Relaxed structures: P-3m1 SrZn2As2(10-11) on I4/mmm Ba4Sb2O(101)

3 cells of SrZn2As2(10-11) on 2 of Ba4Sb2O(101), with [01-1-1] along [1-1-1]; the film is strained by +2.3% and −4.7% in the plane and +0.8% along its normal. The learned potential PET-MAD placed the film on the substrate, for up to three pairs of terminations. DFT then relaxed up to 6 Å on each side of the interface, with the rest of the substrate held and the rest of the film rigid, and the same atoms of each slab alone.

The interface (42 As, 40 Ba, 10 O, 20 Sb, 21 Sr and 42 Zn atoms), relaxed in r2SCAN+rVV10:
175
Lattice="2.6256 9.4861 0 -10.5025 0 0 0 0 60.48" pbc="T T F"
Ba -7.882 0.869 7.06
Ba -2.631 0.869 7.06
Sb -7.879 3.951 7.975
Sb -2.628 3.951 7.975
Ba -5.255 6.231 8.092
Ba -0.004 6.231 8.092
Sb -7.884 8.864 8.784
Sb -2.633 8.864 8.784
Ba -5.254 2.645 10.085
Ba -0.003 2.645 10.085
O -5.254 6.107 10.695
O -0.003 6.107 10.695
Ba -7.879 5.836 10.807
Ba -2.628 5.836 10.807
Ba -5.253 8.694 11.564
Ba -0.001 8.694 11.564
Sb -7.877 2.677 12.617
Sb -2.626 2.677 12.617
Ba -5.251 5.087 13.311
Ba 0 5.087 13.311
Sb -7.877 7.497 14.005
Sb -2.626 7.497 14.005
Ba -5.251 1.374 14.974
Ba 0 1.374 14.974
Ba -7.877 4.361 15.834
O -5.251 4.361 15.834
Ba -2.626 4.361 15.834
O 0 4.361 15.834
Ba -5.251 7.347 16.695
Ba 0 7.347 16.695
Sb -7.877 1.223 17.663
Sb -2.626 1.223 17.663
Ba -5.251 3.634 18.357
Ba 0 3.634 18.357
Sb -7.877 6.044 19.052
Sb -2.626 6.044 19.052
Ba -7.877 9.406 20.02
Ba -2.626 9.406 20.02
Ba -7.877 2.907 20.88
O -5.251 2.907 20.88
Ba -2.626 2.907 20.88
O 0 2.907 20.88
Ba -5.251 5.894 21.741
Ba 0 5.894 21.741
Sb -5.251 9.256 22.709
Sb 0 9.256 22.709
Ba -5.251 2.18 23.403
Ba 0 2.18 23.403
Sb -7.877 4.59 24.098
Sb -2.626 4.59 24.098
Ba -7.877 7.953 25.066
Ba -2.626 7.953 25.066
Ba -7.877 1.454 25.926
O -5.251 1.454 25.926
Ba -2.626 1.454 25.926
O 0 1.454 25.926
Ba -0.056 4.449 26.729
Ba -5.19 4.489 26.76
Sb -0.022 7.783 27.628
Sb -5.23 7.848 27.743
Ba 0.044 0.933 28.488
Ba -5.295 0.954 28.521
Sb -2.613 3.184 29.019
Sb -7.905 3.22 29.117
Ba -7.895 6.58 29.763
Ba -2.596 6.572 30.062
Ba -2.547 0.042 30.502
O -2.612 9.021 30.66
O -7.892 8.88 30.785
Ba -7.979 0.207 30.874
Zn -8.015 3.383 31.957
Zn -5.265 0.026 32.564
As -5.753 2.418 32.976
As -8.273 5.623 33.029
Zn -0.001 6.546 33.025
Sr -2.559 2.415 33.264
Sr -7.85 8.633 33.262
As -9.834 2.117 33.352
Sr -5.238 5.364 33.427
As -2.027 5.335 33.473
As -0.431 8.848 33.464
As -4.667 8.337 33.631
Zn -7.667 1.286 34.357
Zn 0.287 4.296 34.35
Zn -2.472 7.553 34.509
Zn -5.412 2.662 35.512
Zn -7.958 5.875 35.6
Zn -0.057 9.084 35.862
As -3.096 1.933 36.385
As -5.709 5.005 36.386
As 2.199 8.192 36.417
Sr 0.082 1.708 36.556
Sr -2.546 4.879 36.63
Sr -5.203 8.023 36.655
As 0.594 4.707 36.822
As -7.302 1.533 36.857
As -2.064 7.855 36.932
Zn -5.036 0.714 37.624
Zn -7.662 3.876 37.624
Zn 0.215 7.038 37.624
Zn -2.761 2.134 38.898
Zn -5.386 5.296 38.898
Zn -8.012 8.458 38.898
As -0.479 1.293 39.673
As -3.105 4.455 39.673
As -5.731 7.617 39.673
Sr -7.83 1.11 39.899
Sr 0.047 4.272 39.899
Sr -2.579 7.434 39.899
As -4.681 0.929 40.128
As -7.306 4.091 40.128
As 0.571 7.253 40.128
Zn -2.401 0.088 40.902
Zn -5.027 3.25 40.902
Zn -7.652 6.412 40.902
Zn -0.126 1.508 42.176
Zn -2.751 4.67 42.176
Zn -5.377 7.832 42.176
As -8.347 0.667 42.951
As -0.47 3.829 42.951
As -3.096 6.991 42.951
Sr -5.195 0.484 43.177
Sr -7.821 3.646 43.177
Sr 0.056 6.808 43.177
As -2.046 0.303 43.406
As -4.671 3.466 43.406
As -7.297 6.628 43.406
Zn -2.392 2.624 44.18
Zn -5.018 5.786 44.18
Zn -7.643 8.948 44.18
Zn -7.994 0.882 45.454
Zn -0.117 4.044 45.454
Zn -2.742 7.207 45.454
As -5.712 0.041 46.229
As -8.338 3.203 46.229
As -0.461 6.365 46.229
Sr -5.186 3.02 46.455
Sr -7.812 6.182 46.455
Sr 0.065 9.344 46.455
As -2.037 2.84 46.684
As -4.662 6.002 46.684
As -7.288 9.164 46.684
Zn 0.243 1.999 47.459
Zn -2.383 5.161 47.459
Zn -5.009 8.323 47.459
Zn -5.359 0.257 48.732
Zn -7.984 3.419 48.732
Zn -0.107 6.581 48.732
As -5.721 2.602 49.461
As -8.347 5.764 49.461
As -0.47 8.926 49.461
Sr -2.574 2.439 49.709
Sr -5.199 5.601 49.709
Sr -7.825 8.763 49.709
As 0.574 2.253 49.978
As -2.052 5.415 49.978
As -4.677 8.577 49.978
Zn -7.644 1.418 50.747
Zn 0.233 4.58 50.747
Zn -2.392 7.742 50.747
Zn -5.294 2.991 51.875
Zn -7.92 6.153 51.875
Zn -0.043 9.315 51.875
As -3.08 2.076 52.815
As -5.705 5.238 52.815
As 2.172 8.4 52.815
Sr 0.049 1.852 53.049
Sr -2.576 5.014 53.049
Sr -5.202 8.176 53.049
As -7.326 1.636 53.268
As 0.551 4.798 53.268
As -2.075 7.96 53.268
Zn -5.03 0.825 53.426
Zn -7.655 3.987 53.426
Zn 0.221 7.149 53.426

The strained slab of P-3m1 SrZn2As2(10-11) alone (42 As, 21 Sr and 42 Zn atoms), relaxed in r2SCAN+rVV10:
105
Lattice="2.6256 9.4861 0 -10.5025 0 0 0 0 33.6" pbc="T T F"
Zn -5.354 0.166 6.582
Zn -7.98 3.328 6.582
Zn -0.103 6.49 6.582
As -5.689 2.515 6.702
As -8.314 5.677 6.702
As -0.437 8.839 6.702
Sr -2.587 2.294 6.953
Sr -5.212 5.456 6.953
Sr -7.838 8.618 6.953
As 0.559 2.075 7.154
As -2.066 5.237 7.154
As -4.692 8.399 7.154
Zn -7.754 1.151 8.088
Zn 0.123 4.313 8.088
Zn -2.502 7.475 8.088
Zn -5.358 2.728 9.218
Zn -7.984 5.89 9.218
Zn -0.107 9.052 9.218
As -3.089 1.887 10.01
As -5.715 5.049 10.01
As 2.162 8.211 10.01
Sr 0.052 1.706 10.264
Sr -2.574 4.868 10.264
Sr -5.199 8.03 10.264
As -7.292 1.55 10.5
As 0.585 4.713 10.5
As -2.041 7.875 10.5
Zn -5.037 0.727 11.245
Zn -7.662 3.889 11.245
Zn 0.215 7.051 11.245
Zn -2.761 2.147 12.519
Zn -5.387 5.309 12.519
Zn -8.012 8.471 12.519
As -0.48 1.306 13.294
As -3.106 4.468 13.294
As -5.731 7.63 13.294
Sr -7.831 1.123 13.519
Sr 0.046 4.285 13.519
Sr -2.579 7.447 13.519
As -4.681 0.943 13.749
As -7.307 4.104 13.749
As 0.57 7.267 13.749
Zn -2.402 0.101 14.523
Zn -5.027 3.263 14.523
Zn -7.653 6.425 14.523
Zn -0.126 1.521 15.797
Zn -2.752 4.683 15.797
Zn -5.378 7.845 15.797
As -8.348 0.68 16.572
As -0.471 3.842 16.572
As -3.096 7.004 16.572
Sr -5.196 0.497 16.797
Sr -7.822 3.659 16.797
Sr 0.055 6.821 16.797
As -2.046 0.317 17.027
As -4.672 3.479 17.027
As -7.297 6.641 17.027
Zn -2.393 2.638 17.801
Zn -5.018 5.8 17.801
Zn -7.644 8.962 17.801
Zn -7.994 0.896 19.075
Zn -0.117 4.058 19.075
Zn -2.743 7.22 19.075
As -5.713 0.054 19.85
As -8.338 3.216 19.85
As -0.462 6.378 19.85
Sr -5.187 3.033 20.076
Sr -7.812 6.195 20.076
Sr 0.065 9.357 20.076
As -2.037 2.853 20.305
As -4.663 6.015 20.305
As -7.288 9.177 20.305
Zn 0.242 2.012 21.079
Zn -2.383 5.174 21.079
Zn -5.009 8.336 21.079
Zn -5.359 0.27 22.353
Zn -7.985 3.432 22.353
Zn -0.108 6.594 22.353
As -5.722 2.615 23.081
As -8.348 5.777 23.081
As -0.471 8.939 23.081
Sr -2.574 2.452 23.33
Sr -5.2 5.614 23.33
Sr -7.825 8.776 23.33
As 0.573 2.266 23.599
As -2.052 5.428 23.599
As -4.678 8.59 23.599
Zn -7.644 1.432 24.367
Zn 0.233 4.594 24.367
Zn -2.393 7.756 24.367
Zn -5.295 3.004 25.495
Zn -7.92 6.166 25.495
Zn -0.043 9.328 25.495
As -3.08 2.09 26.436
As -5.706 5.252 26.436
As 2.171 8.414 26.436
Sr 0.049 1.865 26.67
Sr -2.577 5.027 26.67
Sr -5.203 8.189 26.67
As -7.327 1.649 26.889
As 0.55 4.811 26.889
As -2.076 7.973 26.889
Zn -5.03 0.838 27.047
Zn -7.656 4 27.047
Zn 0.221 7.162 27.047

The interface (42 As, 40 Ba, 10 O, 20 Sb, 21 Sr and 42 Zn atoms), relaxed in r2SCAN+rVV10:
175
Lattice="2.6256 9.4861 0 -10.5025 0 0 0 0 60.48" pbc="T T F"
Ba -7.882 7.097 6.844
Ba -2.631 7.097 6.844
O -5.257 7.791 7.085
O -0.006 7.791 7.085
Ba -7.883 0.591 8.014
Ba -2.632 0.591 8.014
Sb -7.873 4.114 8.741
Sb -2.622 4.114 8.741
Ba -5.251 6.334 9.271
Ba 0.001 6.334 9.271
Sb -7.883 8.915 10.014
Sb -2.632 8.915 10.014
Ba -5.25 2.838 11.027
Ba 0.002 2.838 11.027
Ba -7.877 5.814 11.868
O -5.251 5.814 11.868
Ba -2.626 5.814 11.868
O 0 5.814 11.868
Ba -5.251 8.801 12.728
Ba 0 8.801 12.728
Sb -7.877 2.677 13.697
Sb -2.626 2.677 13.697
Ba -5.251 5.087 14.391
Ba 0 5.087 14.391
Sb -7.877 7.497 15.085
Sb -2.626 7.497 15.085
Ba -5.251 1.374 16.054
Ba 0 1.374 16.054
Ba -7.877 4.361 16.914
O -5.251 4.361 16.914
Ba -2.626 4.361 16.914
O 0 4.361 16.914
Ba -5.251 7.347 17.774
Ba 0 7.347 17.774
Sb -7.877 1.223 18.743
Sb -2.626 1.223 18.743
Ba -5.251 3.634 19.437
Ba 0 3.634 19.437
Sb -7.877 6.044 20.131
Sb -2.626 6.044 20.131
Ba -7.877 9.406 21.1
Ba -2.626 9.406 21.1
Ba -7.877 2.907 21.96
O -5.251 2.907 21.96
Ba -2.626 2.907 21.96
O 0 2.907 21.96
Ba -5.251 5.894 22.82
Ba 0 5.894 22.82
Sb -5.251 9.256 23.789
Sb 0 9.256 23.789
Ba -5.251 2.18 24.483
Ba 0 2.18 24.483
Sb -7.877 4.59 25.177
Sb -2.626 4.59 25.177
Ba -7.91 7.97 26.149
Ba -2.628 8.05 26.222
Ba -7.868 1.349 26.984
O -5.26 1.302 27.099
Ba -2.65 1.421 27.058
O -0.008 1.553 27.184
Ba -0.077 4.382 27.67
Ba -5.162 4.523 27.76
Sb -0.037 7.842 28.668
Sb -5.267 7.85 28.941
Ba -5.271 0.932 29.806
Ba 0.035 0.996 29.761
Sb -7.833 3.236 29.788
Sb -2.678 3.293 30.056
Ba -8.047 6.419 30.433
Ba -2.388 6.572 30.881
Zn -7.824 2.957 32.377
As -0.003 8.502 33.125
Sr -2.29 2.039 33.193
As -5.486 2.083 33.302
Zn -2.295 9.282 33.342
Zn 0.285 6.175 33.404
Sr -4.921 4.972 33.485
As -7.971 5.258 33.468
As -9.631 1.707 33.623
As -4.309 7.984 33.684
Sr -7.433 8.263 33.744
As -1.708 4.912 33.809
Zn -7.413 0.914 34.542
Zn 0.527 3.886 34.651
Zn -2.281 7.048 34.781
Zn 0.199 8.684 35.741
Zn -5.049 2.318 35.792
Zn -7.624 5.497 35.913
As -2.781 1.492 36.549
As -5.367 4.651 36.602
As -8.037 7.83 36.639
Sr 0.357 1.334 36.809
Sr -2.253 4.447 36.862
Sr -4.882 7.652 36.855
As -7.005 1.154 37.055
As 0.895 4.313 37.088
As -1.706 7.498 37.094
Zn -4.723 0.335 37.83
Zn -7.349 3.497 37.83
Zn 0.528 6.659 37.83
Zn -2.448 1.755 39.104
Zn -5.074 4.917 39.104
Zn -7.699 8.079 39.104
As -0.167 0.914 39.879
As -2.793 4.076 39.879
As -5.418 7.238 39.879
Sr -7.518 0.731 40.104
Sr 0.359 3.893 40.104
Sr -2.266 7.055 40.104
As -4.368 0.551 40.334
As -6.993 3.713 40.334
As 0.883 6.875 40.334
Zn -4.714 2.871 41.108
Zn -7.34 6.034 41.108
Zn 0.537 9.195 41.108
Zn 0.187 1.129 42.382
Zn -2.439 4.292 42.382
Zn -5.064 7.454 42.382
As -8.035 0.288 43.157
As -0.158 3.45 43.157
As -2.783 6.612 43.157
Sr -4.883 0.105 43.383
Sr -7.509 3.267 43.383
Sr 0.368 6.429 43.383
As -4.359 3.087 43.612
As -6.984 6.249 43.612
As 0.893 9.411 43.612
Zn -2.079 2.246 44.386
Zn -4.705 5.408 44.386
Zn -7.331 8.57 44.386
Zn -7.681 0.504 45.66
Zn 0.196 3.666 45.66
Zn -2.43 6.828 45.66
As -8.025 2.824 46.435
As -0.148 5.986 46.435
As -2.774 9.148 46.435
Sr -4.874 2.641 46.661
Sr -7.499 5.803 46.661
Sr 0.378 8.965 46.661
As -1.724 2.461 46.89
As -4.349 5.623 46.89
As -6.975 8.785 46.89
Zn -9.947 1.62 47.664
Zn -2.07 4.782 47.664
Zn -4.696 7.944 47.664
Zn -7.672 3.04 48.938
Zn 0.205 6.202 48.938
Zn -2.42 9.364 48.938
As -5.409 2.223 49.666
As -8.034 5.385 49.666
As -0.158 8.547 49.666
Sr -2.261 2.06 49.915
Sr -4.887 5.222 49.915
Sr -7.512 8.384 49.915
As -9.616 1.875 50.184
As -1.739 5.037 50.184
As -4.365 8.198 50.184
Zn -7.331 1.04 50.953
Zn 0.546 4.202 50.953
Zn -2.08 7.364 50.953
Zn -4.982 2.612 52.08
Zn -7.607 5.774 52.08
Zn 0.27 8.937 52.08
As -2.767 1.698 53.021
As -5.393 4.86 53.021
As -8.018 8.022 53.021
Sr 0.362 1.473 53.255
Sr -2.264 4.635 53.255
Sr -4.89 7.797 53.255
As -7.014 1.257 53.474
As 0.863 4.419 53.474
As -1.762 7.581 53.474
Zn -4.717 0.446 53.632
Zn -7.343 3.608 53.632
Zn 0.534 6.77 53.632
